Relaxed surfaces of Sr2InGe (P21/m)

Miller indices refer to the conventional cell with roughly a = 6.5 Å, b = 4.5 Å, c = 9.4 Å, beta = 107.9°. A slab's termination, or an adsorbate's site, needn't be the most stable one. Unless it was free, the lattice is the bulk crystal's, which may come from another functional.

A (10-1) slab (4 Ge, 4 In and 8 Sr atoms), relaxed in r2SCAN:
16
Lattice="4.4592 0 0 0 9.6971 0 0 0 24.8245" pbc="T T F"
Sr 3.344 3.483 7.753
Sr 3.344 8.621 7.751
In 1.115 6.064 8.4
Ge 1.115 1.198 8.636
Ge 3.344 6.071 10.147
In 3.344 1.191 10.345
Sr 1.115 3.76 11.031
Sr 1.115 8.351 11.083
Sr 3.344 6.155 13.741
Sr 3.344 1.048 13.794
In 1.115 3.617 14.479
Ge 1.115 8.435 14.678
Ge 3.344 3.611 16.188
In 3.344 8.442 16.425
Sr 1.115 1.326 17.071
Sr 1.115 5.884 17.074

A (20-1) slab (8 Ge, 8 In and 16 Sr atoms), relaxed in r2SCAN:
32
Lattice="4.4592 0 0 0 17.9886 0 0 0 28.4368" pbc="T T F"
In 1.115 6.184 7.8
Sr 3.344 3.673 7.927
Ge 3.344 6.964 9.372
Sr 3.344 17.521 9.388
Ge 1.115 1.966 9.528
Sr 1.115 9.169 9.553
In 1.115 15.37 10.78
Sr 3.344 12.792 10.97
Sr 1.115 5.037 11.071
In 3.344 2.46 11.168
Ge 1.115 10.696 12.424
Ge 3.344 15.88 12.452
Sr 1.115 0.325 12.636
Sr 3.344 8.175 12.716
In 3.344 11.321 14.048
Sr 1.115 13.961 13.972
In 1.115 6.096 14.388
Sr 3.344 3.455 14.465
Sr 1.115 9.241 15.721
Sr 3.344 17.091 15.801
Ge 1.115 1.537 15.984
Ge 3.344 6.72 16.013
In 1.115 14.957 17.269
Sr 3.344 12.38 17.366
Sr 1.115 4.624 17.467
In 3.344 2.046 17.657
Sr 3.344 8.247 18.884
Ge 3.344 15.45 18.909
Sr 1.115 17.884 19.049
Ge 1.115 10.452 19.065
Sr 1.115 13.744 20.51
In 3.344 11.233 20.637

A (10-2) slab (6 Ge, 6 In and 12 Sr atoms), relaxed in r2SCAN:
24
Lattice="4.4592 0 0 0 13.5534 0 0 0 27.7285" pbc="T T F"
In 1.115 4.736 7.738
Sr 3.344 7.185 8.15
Sr 1.115 1.577 9.043
Ge 3.344 3.794 9.249
Ge 1.115 8.646 9.962
Sr 3.344 11.072 10.147
Sr 1.115 5.401 11.165
In 3.344 7.957 11.529
In 1.115 13.229 11.829
Sr 3.344 2.25 12.518
Sr 1.115 9.971 13.169
Ge 3.344 12.403 13.346
Ge 1.115 3.924 14.382
Sr 3.344 6.356 14.56
Sr 1.115 0.524 15.211
In 3.344 3.098 15.9
In 1.115 8.37 16.2
Sr 3.344 10.926 16.563
Sr 1.115 5.255 17.581
Ge 3.344 7.681 17.767
Ge 1.115 12.533 18.48
Sr 3.344 1.197 18.686
Sr 1.115 9.142 19.578
In 3.344 11.591 19.991
